Relaxed structures from a DFT study of these cases:
- HfCl4 adsorbed on a full inhibitor layer of aniline (bound by aniline + OH* → C6H6N* + H2O; 4.2 per nm²), less one molecule per cell, on amorphous HfO2 with 6.7 OH per nm²
- the reaction O-H* + HfCl4 → O-HfCl3* + HCl at a full inhibitor layer of aniline (bound by aniline + OH* → C6H6N* + H2O; 4.2 per nm²), less one molecule per cell, on amorphous HfO2 with 6.7 OH per nm²
- the reaction HfCl4 → HfCl3* + Cl* at a full inhibitor layer of aniline (bound by aniline + OH* → C6H6N* + H2O; 4.2 per nm²) on amorphous HfO2 with 6.7 OH per nm²
- the reaction [C6H6N]* + HfCl4 → Cl* + [C6H6N]HfCl3 at a full inhibitor layer of aniline (bound by aniline + OH* → C6H6N* + H2O; 4.2 per nm²), less one molecule per cell, on amorphous HfO2 with 6.7 OH per nm²
- the reaction O-H* + HfCl4 → O-HfCl3* + HCl at a full inhibitor layer of aniline (bound by aniline + OH* → C6H6N* + H2O; 4.2 per nm²) on amorphous HfO2 with 6.7 OH per nm²
- HfCl4 adsorbed on a full inhibitor layer of aniline (bound by aniline + OH* → C6H6N* + H2O; 4.2 per nm²) on amorphous HfO2 with 6.7 OH per nm²
- the reaction [C6H6N]* + HfCl4 → Cl* + [C6H6N]HfCl3 at a full inhibitor layer of aniline (bound by aniline + OH* → C6H6N* + H2O; 4.2 per nm²) on amorphous HfO2 with 6.7 OH per nm²

They can include metastable forms and reference structures, such as a clean host or a free molecule. Learned potentials proposed many of the starting structures, and made any amorphous part.

A slab (C30Cl4H39Hf29N5O58), relaxed in r2SCAN+rVV10 with the first 49 atoms held:
165
Lattice="11.0452 0 0 -0.3012 10.8186 0 0 0 32.5" pbc="T T F"
H 3.936 6.808 6
O 4.147 7.473 6.655
H 0.503 1.544 7.021
H 2.618 3.776 7.005
O 1.034 0.885 7.479
O 1.971 3.436 7.627
H 6.892 8.544 7.691
O 1.544 9.102 7.869
O 9.528 8.735 8.066
Hf 3.057 7.979 8.209
H 4.377 10.627 8.22
O 2.018 6.307 8.3
O 4.565 9.685 8.312
O 6.901 8.257 8.61
Hf -0.088 9.996 8.559
O 10.165 4.413 8.75
Hf 2.333 1.742 8.914
O 4.261 1.958 8.916
Hf 1.026 4.792 8.981
H 6.879 6.044 8.958
O 9.872 0.572 9.287
O 6.962 5.309 9.578
O 7.571 2.533 9.751
Hf 8.725 8.243 9.782
O 1.72 0.124 9.932
Hf 5.617 9.168 10.042
O 1.548 3.061 10.13
Hf 8.717 4.309 10.109
O 3.958 7.954 10.117
Hf 5.618 2.347 10.356
O 9.403 6.454 10.389
O 10.53 9.066 10.431
O 5.564 0.263 10.567
Hf 8.797 1.012 10.78
O 7.66 9.826 10.836
O 0.983 5.385 10.872
O 5.046 4.194 10.951
O 6.887 7.56 10.973
O 9.74 2.813 11.216
Hf 6.206 5.764 11.69
O 1.466 8.172 11.661
Hf 0.733 10.249 11.7
Hf -0.152 6.857 11.828
Hf 0.517 3.438 11.92
O 7.726 4.499 11.956
O 4.279 2.079 12.061
O 6.846 1.814 12.203
Hf 3.387 7.977 12.179
O 5.192 9.052 12.168
O 9.963 0.186 12.261
O 1.003 1.493 12.348
O 4.177 6.125 12.349
Hf 5.152 0.293 12.648
O 10.275 5.036 12.58
O 2.79 10.183 12.555
Hf 4.047 3.956 12.815
O 9.397 8.11 12.789
Hf 7.376 8.697 12.757
O 2.075 4.035 13.155
O 6.744 6.891 13.475
O 6.696 10.461 13.516
Hf 7.476 3.152 13.571
O 5.806 4.337 13.616
O 0.435 9.917 13.724
O 0.367 6.871 13.904
Hf 10.773 1.07 13.983
O -0.056 3.15 14.185
O 8.849 1.75 14.3
O 3.001 8.1 14.262
O 4.451 0.031 14.567
Hf 10.227 5.144 14.559
Hf 10.142 8.614 14.748
O 3.868 2.821 14.817
O 8.282 4.694 14.83
Hf 2.22 10.075 14.781
O 7.932 8.752 14.872
O 6.494 1.908 14.954
H 5.689 4.962 15.013
O 1.574 1.232 15.079
Hf 1.872 3.34 15.096
Hf 7.901 0.152 15.181
O 3.23 5.25 15.206
Hf 7.47 6.661 15.373
Hf 1.886 6.802 15.365
O 9.619 10.54 15.376
O 9.481 6.823 15.593
O 0.757 5.019 15.772
O 0.948 8.632 15.838
Hf 4.856 1.484 15.914
O 5.808 5.388 15.934
O 6.516 0.155 16.719
H 7.512 3.489 16.685
N 3.095 10.697 16.87
Hf 4.139 4.852 17.011
H 3.849 10.049 17.11
H 0.839 0.616 17.224
O 2.528 3.483 17.158
N 6.873 7.458 17.228
N 2.744 6.656 17.418
H 5.939 7.193 17.519
H 3.465 7.374 17.53
H 9.407 8.282 17.476
H 6.29 10.426 17.522
N 5.104 2.864 17.699
C 7.525 3.286 17.747
H 2.217 2.863 17.836
H 9.615 3.707 17.933
H 0.575 5.199 18.044
C 2.794 0.324 18.068
C 1.458 0.747 18.101
C 7.35 8.407 18.102
C 8.695 8.811 18.099
H 4.41 2.55 18.381
C 6.341 2.936 18.403
C 8.71 3.415 18.46
C 1.805 6.91 18.46
H 6.101 5.664 18.636
C 0.713 6.064 18.679
N 5.092 5.614 18.765
C 6.493 9.015 19.049
C 9.149 9.788 18.971
H 10.2 10.042 18.955
H 2.821 8.678 19.112
H 5.463 8.671 19.121
H 10.936 1.643 19.245
H 4.573 0.082 19.26
C 3.543 0.43 19.252
C 0.927 1.323 19.253
C 1.97 8.026 19.275
C -0.176 6.342 19.711
C 6.384 2.7 19.78
C 8.743 3.193 19.834
H 2.724 5.055 19.871
H 10.017 5.689 19.868
C 6.963 9.993 19.92
C 8.292 10.397 19.88
C 4.813 5.546 20.11
H 5.469 2.453 20.308
C 1.084 8.293 20.304
C 2.997 0.976 20.406
C 1.69 1.454 20.409
H 9.666 3.31 20.39
C 7.572 2.828 20.485
C 0.006 7.448 20.531
H 8.958 0.334 20.564
C 3.526 5.224 20.581
H 6.283 10.439 20.638
H 6.839 5.92 20.751
H 1.242 9.163 20.931
C 5.823 5.728 21.078
H 3.599 1.029 21.306
H 1.267 1.894 21.303
H 10.35 7.662 21.325
H 7.574 2.651 21.555
Cl 4.086 8.657 21.775
C 3.25 5.122 21.934
H 2.239 4.89 22.248
C 5.544 5.582 22.438
Cl 8.102 7.674 22.593
C 4.251 5.296 22.884
H 6.372 5.565 23.146
Hf 5.899 8.208 23.175
Cl 6.325 10.444 23.678
H 4.045 5.186 23.939
Cl 5.371 7.47 25.308

A slab (C30Cl4H39Hf29N5O58), relaxed in r2SCAN+rVV10 with the first 49 atoms held:
165
Lattice="11.0452 0 0 -0.3012 10.8186 0 0 0 32.5" pbc="T T F"
H 3.936 6.808 6
O 4.147 7.473 6.655
H 0.503 1.544 7.021
H 2.618 3.776 7.005
O 1.034 0.885 7.479
O 1.971 3.436 7.627
H 6.892 8.544 7.691
O 1.544 9.102 7.869
O 9.528 8.735 8.066
Hf 3.057 7.979 8.209
H 4.377 10.627 8.22
O 2.018 6.307 8.3
O 4.565 9.685 8.312
O 6.901 8.257 8.61
Hf -0.088 9.996 8.559
O 10.165 4.413 8.75
Hf 2.333 1.742 8.914
O 4.261 1.958 8.916
Hf 1.026 4.792 8.981
H 6.879 6.044 8.958
O 9.872 0.572 9.287
O 6.962 5.309 9.578
O 7.571 2.533 9.751
Hf 8.725 8.243 9.782
O 1.72 0.124 9.932
Hf 5.617 9.168 10.042
O 1.548 3.061 10.13
Hf 8.717 4.309 10.109
O 3.958 7.954 10.117
Hf 5.618 2.347 10.356
O 9.403 6.454 10.389
O 10.53 9.066 10.431
O 5.564 0.263 10.567
Hf 8.797 1.012 10.78
O 7.66 9.826 10.836
O 0.983 5.385 10.872
O 5.046 4.194 10.951
O 6.887 7.56 10.973
O 9.74 2.813 11.216
Hf 6.206 5.764 11.69
O 1.466 8.172 11.661
Hf 0.733 10.249 11.7
Hf -0.152 6.857 11.828
Hf 0.517 3.438 11.92
O 7.726 4.499 11.956
O 4.279 2.079 12.061
O 6.846 1.814 12.203
Hf 3.387 7.977 12.179
O 5.192 9.052 12.168
O 9.957 0.189 12.266
O 0.998 1.492 12.348
O 4.18 6.126 12.35
Hf 5.155 0.295 12.647
O 10.277 5.035 12.582
O 2.789 10.183 12.55
Hf 4.046 3.957 12.818
O 9.397 8.11 12.796
Hf 7.378 8.69 12.759
O 2.074 4.027 13.153
O 6.758 6.885 13.479
O 6.703 10.459 13.506
Hf 7.474 3.154 13.567
O 5.807 4.339 13.617
O 0.431 9.92 13.722
O 0.369 6.866 13.903
Hf 10.773 1.071 13.985
O -0.054 3.153 14.19
O 8.848 1.759 14.305
O 3.001 8.102 14.259
O 4.457 0.026 14.56
Hf 10.239 5.146 14.563
O 3.873 2.823 14.813
O 8.289 4.713 14.815
Hf 10.151 8.616 14.753
Hf 2.224 10.071 14.772
O 6.485 1.895 14.946
O 7.922 8.746 14.892
H 5.705 4.989 14.99
O 1.578 1.232 15.071
Hf 1.874 3.337 15.099
Hf 7.894 0.158 15.17
O 3.228 5.253 15.183
Hf 7.496 6.662 15.383
Hf 1.893 6.797 15.364
O 9.611 10.539 15.384
O 9.502 6.83 15.613
O 0.76 5.013 15.793
O 0.939 8.633 15.829
Hf 4.844 1.482 15.918
O 5.82 5.418 15.913
H 7.584 3.378 16.585
O 6.516 0.137 16.715
N 3.087 10.67 16.846
Hf 4.168 4.845 16.987
O 2.581 3.439 17.139
H 3.833 10.021 17.105
H 0.78 0.42 17.204
N 6.949 7.398 17.305
N 2.781 6.712 17.382
H 3.558 7.377 17.421
H 6 7.118 17.537
H 6.264 10.399 17.51
N 5.184 2.874 17.666
C 7.607 3.275 17.659
H 9.703 3.701 17.782
H 9.454 8.275 17.767
H 2.167 2.962 17.872
C 2.767 0.328 18.024
C 1.41 0.671 18.048
H 0.45 5.579 18.026
C 7.338 8.347 18.204
C 8.8 3.472 18.344
C 8.677 8.778 18.335
H 4.496 2.606 18.374
C 6.426 3 18.352
C 1.969 7.021 18.506
C 0.77 6.338 18.73
N 5.007 5.58 18.761
H 6.023 5.639 18.771
H 5.36 8.571 19.034
C 0.877 1.351 19.14
H 10.873 1.626 19.13
C 6.379 8.948 19.059
H 4.576 0.286 19.186
C 3.53 0.58 19.176
H 3.278 8.561 19.224
C 9.017 9.776 19.228
H 10.057 10.066 19.315
C 2.358 8.014 19.403
H 2.683 4.527 19.585
C 6.479 2.908 19.748
C 8.843 3.4 19.732
C 0.016 6.619 19.862
C 6.719 9.975 19.918
H 10.13 6.087 20.028
C 8.045 10.408 20.021
C 4.532 5.533 20.068
C 1.664 1.663 20.244
C 2.988 1.238 20.271
H 5.567 2.732 20.308
H 9.771 3.574 20.267
C 7.673 3.115 20.427
C 3.298 4.946 20.377
H 8.583 0.514 20.542
C 1.608 8.285 20.535
H 5.951 10.446 20.519
C 0.439 7.576 20.777
H 6.259 6.482 20.904
H 3.603 1.437 21.142
H 1.244 2.197 21.086
C 5.295 6.043 21.127
H 1.94 9.047 21.231
H 7.678 3.068 21.51
C 2.826 4.92 21.681
H -0.138 7.767 21.671
H 1.852 4.49 21.886
Cl 8.188 7.633 22.086
Cl 10.75 0.026 22.378
C 4.833 5.992 22.432
C 3.589 5.44 22.722
Hf 8.406 9.83 22.811
Cl 6.885 0.465 22.985
H 5.452 6.39 23.229
H 3.221 5.41 23.739
Cl 8.688 9.39 25.059

A slab (C30Cl4H39Hf29N5O58), relaxed in r2SCAN+rVV10 with the first 49 atoms held:
165
Lattice="11.0452 0 0 -0.3012 10.8186 0 0 0 32.5" pbc="T T F"
H 3.936 6.808 6
O 4.147 7.473 6.655
H 0.503 1.544 7.021
H 2.618 3.776 7.005
O 1.034 0.885 7.479
O 1.971 3.436 7.627
H 6.892 8.544 7.691
O 1.544 9.102 7.869
O 9.528 8.735 8.066
Hf 3.057 7.979 8.209
H 4.377 10.627 8.22
O 2.018 6.307 8.3
O 4.565 9.685 8.312
O 6.901 8.257 8.61
Hf -0.088 9.996 8.559
O 10.165 4.413 8.75
Hf 2.333 1.742 8.914
O 4.261 1.958 8.916
Hf 1.026 4.792 8.981
H 6.879 6.044 8.958
O 9.872 0.572 9.287
O 6.962 5.309 9.578
O 7.571 2.533 9.751
Hf 8.725 8.243 9.782
O 1.72 0.124 9.932
Hf 5.617 9.168 10.042
O 1.548 3.061 10.13
Hf 8.717 4.309 10.109
O 3.958 7.954 10.117
Hf 5.618 2.347 10.356
O 9.403 6.454 10.389
O 10.53 9.066 10.431
O 5.564 0.263 10.567
Hf 8.797 1.012 10.78
O 7.66 9.826 10.836
O 0.983 5.385 10.872
O 5.046 4.194 10.951
O 6.887 7.56 10.973
O 9.74 2.813 11.216
Hf 6.206 5.764 11.69
O 1.466 8.172 11.661
Hf 0.733 10.249 11.7
Hf -0.152 6.857 11.828
Hf 0.517 3.438 11.92
O 7.726 4.499 11.956
O 4.279 2.079 12.061
O 6.846 1.814 12.203
Hf 3.387 7.977 12.179
O 5.192 9.052 12.168
O 9.965 0.186 12.26
O 1.004 1.494 12.349
O 4.178 6.125 12.35
Hf 5.152 0.293 12.647
O 10.274 5.036 12.579
O 2.79 10.182 12.556
Hf 4.047 3.954 12.812
O 9.397 8.11 12.787
Hf 7.377 8.696 12.755
O 2.075 4.04 13.158
O 6.743 6.89 13.472
O 6.695 10.461 13.513
Hf 7.473 3.153 13.571
O 5.803 4.337 13.617
O 0.434 9.917 13.724
O 0.37 6.871 13.906
Hf 10.772 1.071 13.982
O -0.056 3.15 14.184
O 8.847 1.752 14.298
O 2.996 8.1 14.266
O 4.45 0.034 14.567
Hf 10.227 5.142 14.558
Hf 10.138 8.616 14.746
O 3.867 2.826 14.82
O 8.282 4.691 14.832
Hf 2.22 10.075 14.78
O 7.934 8.751 14.866
O 6.491 1.905 14.951
H 5.682 4.967 15.019
O 1.573 1.233 15.078
Hf 1.87 3.34 15.097
Hf 7.899 0.152 15.177
O 3.229 5.262 15.222
Hf 7.47 6.657 15.368
Hf 1.877 6.808 15.377
O 9.617 10.541 15.372
O 9.48 6.82 15.584
O 0.755 5.018 15.772
O 0.943 8.634 15.843
Hf 4.854 1.486 15.914
O 5.804 5.392 15.939
O 6.519 0.152 16.721
H 7.507 3.47 16.694
N 3.099 10.695 16.868
Hf 4.128 4.854 17.014
H 3.856 10.048 17.103
H 0.855 0.646 17.222
O 2.518 3.48 17.159
N 6.9 7.474 17.222
H 9.467 8.211 17.446
N 2.71 6.646 17.454
H 5.949 7.264 17.499
H 6.315 10.443 17.535
H 3.416 7.375 17.584
N 5.088 2.865 17.701
H 2.219 2.837 17.82
C 7.515 3.259 17.754
H 9.613 3.641 17.945
H 0.565 5.14 18.044
C 2.8 0.311 18.071
C 1.47 0.753 18.106
C 7.42 8.407 18.091
C 8.779 8.762 18.077
H 4.395 2.547 18.382
C 6.326 2.924 18.407
C 8.702 3.363 18.469
C 1.766 6.858 18.505
H 6.129 5.718 18.58
N 5.128 5.624 18.742
C 0.691 5.987 18.705
C 9.276 9.716 18.949
H 10.335 9.935 18.922
H 5.559 8.721 19.137
C 6.597 9.037 19.051
H 2.745 8.631 19.216
H 4.571 0.026 19.269
C 3.544 0.386 19.262
C 0.937 1.308 19.267
H 10.95 1.638 19.258
C 1.91 7.952 19.357
C 10.846 6.213 19.749
C 6.361 2.686 19.784
C 8.729 3.132 19.842
H 2.814 4.985 19.896
H 10.008 5.539 19.883
C 7.109 9.987 19.928
C 8.451 10.349 19.872
C 4.882 5.601 20.085
H 5.44 2.455 20.308
C 2.996 0.913 20.424
C 1.693 1.403 20.43
H 9.653 3.226 20.4
C 1.025 8.165 20.402
C 7.55 2.79 20.491
H 9.151 0.27 20.554
C 3.61 5.247 20.585
C -0.037 7.293 20.608
H 6.896 6.116 20.659
H 6.454 10.436 20.666
C 5.902 5.878 21.025
H 1.169 9.022 21.051
H 3.589 0.933 21.332
H 1.271 1.825 21.334
H 10.31 7.461 21.419
H 7.548 2.616 21.561
Cl 4.268 8.784 21.664
C 3.356 5.237 21.939
H 2.372 4.957 22.293
C 5.651 5.846 22.378
C 4.359 5.575 22.865
H 6.454 6.047 23.078
Hf 3.588 8.014 23.766
H 4.209 5.366 23.922
Cl 1.573 6.909 24.183
Cl 2.876 10.12 24.48
Cl 5.265 7.666 25.336

A slab (C30H39Hf28N5O58), relaxed in r2SCAN+rVV10 with the first 49 atoms held:
160
Lattice="11.0452 0 0 -0.3012 10.8186 0 0 0 32.5" pbc="T T F"
H 3.936 6.808 6
O 4.147 7.473 6.655
H 0.503 1.544 7.021
H 2.618 3.776 7.005
O 1.034 0.885 7.479
O 1.971 3.436 7.627
H 6.892 8.544 7.691
O 1.544 9.102 7.869
O 9.528 8.735 8.066
Hf 3.057 7.979 8.209
H 4.377 10.627 8.22
O 2.018 6.307 8.3
O 4.565 9.685 8.312
O 6.901 8.257 8.61
Hf -0.088 9.996 8.559
O 10.165 4.413 8.75
Hf 2.333 1.742 8.914
O 4.261 1.958 8.916
Hf 1.026 4.792 8.981
H 6.879 6.044 8.958
O 9.872 0.572 9.287
O 6.962 5.309 9.578
O 7.571 2.533 9.751
Hf 8.725 8.243 9.782
O 1.72 0.124 9.932
Hf 5.617 9.168 10.042
O 1.548 3.061 10.13
Hf 8.717 4.309 10.109
O 3.958 7.954 10.117
Hf 5.618 2.347 10.356
O 9.403 6.454 10.389
O 10.53 9.066 10.431
O 5.564 0.263 10.567
Hf 8.797 1.012 10.78
O 7.66 9.826 10.836
O 0.983 5.385 10.872
O 5.046 4.194 10.951
O 6.887 7.56 10.973
O 9.74 2.813 11.216
Hf 6.206 5.764 11.69
O 1.466 8.172 11.661
Hf 0.733 10.249 11.7
Hf -0.152 6.857 11.828
Hf 0.517 3.438 11.92
O 7.726 4.499 11.956
O 4.279 2.079 12.061
O 6.846 1.814 12.203
Hf 3.387 7.977 12.179
O 5.192 9.052 12.168
O 9.963 0.187 12.263
O 1.002 1.493 12.35
O 4.178 6.126 12.35
Hf 5.153 0.294 12.647
O 10.276 5.036 12.581
O 2.79 10.182 12.555
Hf 4.046 3.955 12.814
O 9.399 8.109 12.788
Hf 7.378 8.698 12.754
O 2.074 4.037 13.156
O 6.746 6.892 13.474
O 6.696 10.462 13.51
Hf 7.475 3.154 13.569
O 5.805 4.34 13.611
O 0.435 9.918 13.724
O 0.368 6.87 13.909
Hf 10.775 1.071 13.986
O -0.054 3.152 14.187
O 8.849 1.753 14.3
O 2.995 8.1 14.266
O 4.452 0.032 14.565
Hf 10.229 5.145 14.56
Hf 10.143 8.615 14.748
O 3.871 2.826 14.813
O 8.283 4.698 14.824
Hf 2.222 10.07 14.779
O 6.489 1.906 14.949
O 7.936 8.756 14.868
H 5.687 4.972 15.004
O 1.576 1.234 15.082
Hf 1.872 3.342 15.1
Hf 7.9 0.154 15.173
O 3.226 5.258 15.213
Hf 7.471 6.663 15.37
Hf 1.883 6.801 15.38
O 9.618 10.542 15.38
O 9.481 6.825 15.597
O 0.752 5.017 15.784
O 0.941 8.635 15.842
Hf 4.852 1.487 15.912
O 5.809 5.396 15.925
H 7.527 3.435 16.644
O 6.522 0.153 16.718
N 3.102 10.679 16.863
Hf 4.153 4.846 17.013
H 3.866 10.039 17.097
H 0.826 0.511 17.223
O 2.54 3.457 17.152
N 6.867 7.484 17.217
N 2.733 6.669 17.437
H 5.915 7.252 17.475
H 3.482 7.36 17.527
H 9.424 8.203 17.529
H 6.301 10.424 17.519
N 5.123 2.862 17.695
C 7.548 3.265 17.71
H 2.209 2.859 17.837
H 9.647 3.66 17.861
H 0.458 5.391 18.004
C 2.793 0.289 18.062
C 1.445 0.668 18.096
C 7.361 8.396 18.12
C 8.724 8.739 18.159
H 4.434 2.563 18.39
C 6.366 2.952 18.387
C 8.742 3.403 18.406
C 1.874 6.911 18.544
N 5.089 5.628 18.73
H 6.087 5.808 18.668
C 0.706 6.162 18.723
H 5.468 8.707 19.107
C 6.511 9.015 19.065
C 9.2 9.667 19.07
H 10.263 9.872 19.088
H 4.593 0.14 19.238
C 3.547 0.438 19.24
C 0.898 1.236 19.244
H 10.898 1.523 19.238
H 3.086 8.492 19.344
C 2.18 7.908 19.471
H 2.825 4.529 19.615
C 6.418 2.769 19.772
C 8.786 3.231 19.786
C -0.12 6.411 19.811
H 10.013 5.834 19.924
C 7.002 9.948 19.973
C 8.348 10.296 19.972
C 4.701 5.517 20.053
H 5.502 2.565 20.316
H 9.716 3.358 20.328
C 2.989 0.985 20.387
C 1.663 1.408 20.393
C 3.485 4.901 20.396
C 7.614 2.912 20.461
C 1.355 8.146 20.559
H 9.029 0.208 20.675
C 0.198 7.396 20.738
H 6.324 10.402 20.688
H 6.462 6.451 20.859
C 5.513 5.981 21.102
H 3.598 1.097 21.277
H 1.231 1.849 21.283
H 1.62 8.925 21.265
H 7.621 2.789 21.538
H 10.589 7.589 21.579
C 3.088 4.783 21.718
H 2.132 4.322 21.944
C 5.118 5.844 22.422
C 3.9 5.25 22.746
H 5.767 6.209 23.21
H 3.591 5.155 23.779

A slab (C30Cl4H39Hf29N5O58), relaxed in r2SCAN+rVV10 with the first 49 atoms held:
165
Lattice="11.0452 0 0 -0.3012 10.8186 0 0 0 32.5" pbc="T T F"
H 3.936 6.808 6
O 4.147 7.473 6.655
H 0.503 1.544 7.021
H 2.618 3.776 7.005
O 1.034 0.885 7.479
O 1.971 3.436 7.627
H 6.892 8.544 7.691
O 1.544 9.102 7.869
O 9.528 8.735 8.066
Hf 3.057 7.979 8.209
H 4.377 10.627 8.22
O 2.018 6.307 8.3
O 4.565 9.685 8.312
O 6.901 8.257 8.61
Hf -0.088 9.996 8.559
O 10.165 4.413 8.75
Hf 2.333 1.742 8.914
O 4.261 1.958 8.916
Hf 1.026 4.792 8.981
H 6.879 6.044 8.958
O 9.872 0.572 9.287
O 6.962 5.309 9.578
O 7.571 2.533 9.751
Hf 8.725 8.243 9.782
O 1.72 0.124 9.932
Hf 5.617 9.168 10.042
O 1.548 3.061 10.13
Hf 8.717 4.309 10.109
O 3.958 7.954 10.117
Hf 5.618 2.347 10.356
O 9.403 6.454 10.389
O 10.53 9.066 10.431
O 5.564 0.263 10.567
Hf 8.797 1.012 10.78
O 7.66 9.826 10.836
O 0.983 5.385 10.872
O 5.046 4.194 10.951
O 6.887 7.56 10.973
O 9.74 2.813 11.216
Hf 6.206 5.764 11.69
O 1.466 8.172 11.661
Hf 0.733 10.249 11.7
Hf -0.152 6.857 11.828
Hf 0.517 3.438 11.92
O 7.726 4.499 11.956
O 4.279 2.079 12.061
O 6.846 1.814 12.203
Hf 3.387 7.977 12.179
O 5.192 9.052 12.168
O 9.966 0.178 12.259
O 0.99 1.483 12.335
O 4.156 6.11 12.33
O 2.807 10.159 12.548
Hf 5.161 0.301 12.639
O 10.274 5.036 12.578
Hf 4.012 3.999 12.731
O 9.407 8.089 12.773
Hf 7.366 8.689 12.766
O 2.095 3.867 13.213
O 6.707 6.881 13.481
O 6.675 10.459 13.521
Hf 7.431 3.126 13.62
O 5.717 4.243 13.629
O 0.451 9.914 13.706
O 0.425 6.799 13.916
Hf 10.791 1.083 13.983
O 8.857 1.743 14.223
O -0.044 3.177 14.199
O 3.061 8.106 14.267
O 4.394 0.238 14.514
Hf 10.171 5.12 14.56
O 8.232 4.719 14.748
Hf 10.159 8.603 14.714
Hf 2.245 10.118 14.747
O 7.924 8.751 14.845
O 1.654 1.205 15.043
H 5.626 4.954 15.014
O 6.561 1.897 15.106
Hf 7.939 0.151 15.155
Hf 1.867 3.305 15.23
O 3.098 5.188 15.166
O 9.636 10.521 15.323
O 3.876 2.878 15.443
Hf 7.425 6.659 15.406
Hf 1.952 6.855 15.356
O 9.452 6.84 15.521
O 0.932 8.628 15.811
O 5.75 5.365 15.925
O 0.599 5.054 15.983
Hf 4.96 1.316 16.128
H 4.104 9.63 16.648
O 6.309 10.805 16.734
N 3.348 10.313 16.755
Hf 4.099 4.569 16.989
H 9.01 8.999 17.005
Cl 10.6 2.209 17.136
N 6.784 7.518 17.227
O 2.198 3.756 17.37
N 2.821 6.676 17.412
H 6.447 10.19 17.469
H 0.108 6.908 17.564
H 6 7.02 17.642
H 3.685 7.198 17.574
H 1.367 0.435 17.719
H 7.296 2.801 17.688
Cl 9.038 4.994 17.892
N 4.647 2.498 17.955
Hf 0.364 4.333 17.973
C 8.58 8.99 17.993
C 2.951 10.311 18.111
C 7.418 8.236 18.23
H 3.729 2.29 18.353
H 6.244 5.306 18.373
C 2.035 0.064 18.487
C 0.621 6.788 18.517
N 5.265 5.226 18.64
C 2.036 6.824 18.577
C 6.987 2.446 18.668
H 4.767 9.404 18.831
H 10.107 10.262 18.75
C 5.636 2.261 18.952
C 9.211 9.707 18.997
C 3.806 9.832 19.106
H 8.987 2.377 19.427
H 9.816 6.983 19.588
C 6.925 8.246 19.552
C 7.941 2.222 19.655
C -0.152 6.971 19.68
C 1.696 0.157 19.831
C 2.619 7.012 19.832
H 6.045 7.656 19.786
H 3.696 7.047 19.904
H 3.145 4.373 19.996
C 5.202 5.006 20.011
H 0.754 0.615 20.11
C 5.262 1.846 20.23
Cl 0.582 3.706 20.269
C 8.721 9.688 20.295
H 7.264 5.486 20.395
C 3.455 9.918 20.444
H 4.21 1.722 20.454
C 4.012 4.575 20.615
C 7.571 8.949 20.558
C 6.318 5.198 20.842
C 2.248 10.493 20.819
C 7.562 1.821 20.928
C 0.456 7.145 20.905
C 1.845 7.163 20.968
H 9.217 10.241 21.082
C 6.215 1.63 21.21
H 4.144 9.547 21.196
H 7.165 8.918 21.563
H 8.31 1.666 21.695
H -0.142 7.281 21.797
H 2.344 7.298 21.921
H 1.97 10.573 21.862
H 0.109 2.249 21.991
C 3.921 4.39 21.984
H 5.899 1.332 22.203
C 6.227 4.998 22.211
H 2.98 4.059 22.41
C 5.028 4.605 22.798
H 7.11 5.142 22.824
Cl 10.973 1.42 22.966
H 4.963 4.452 23.868
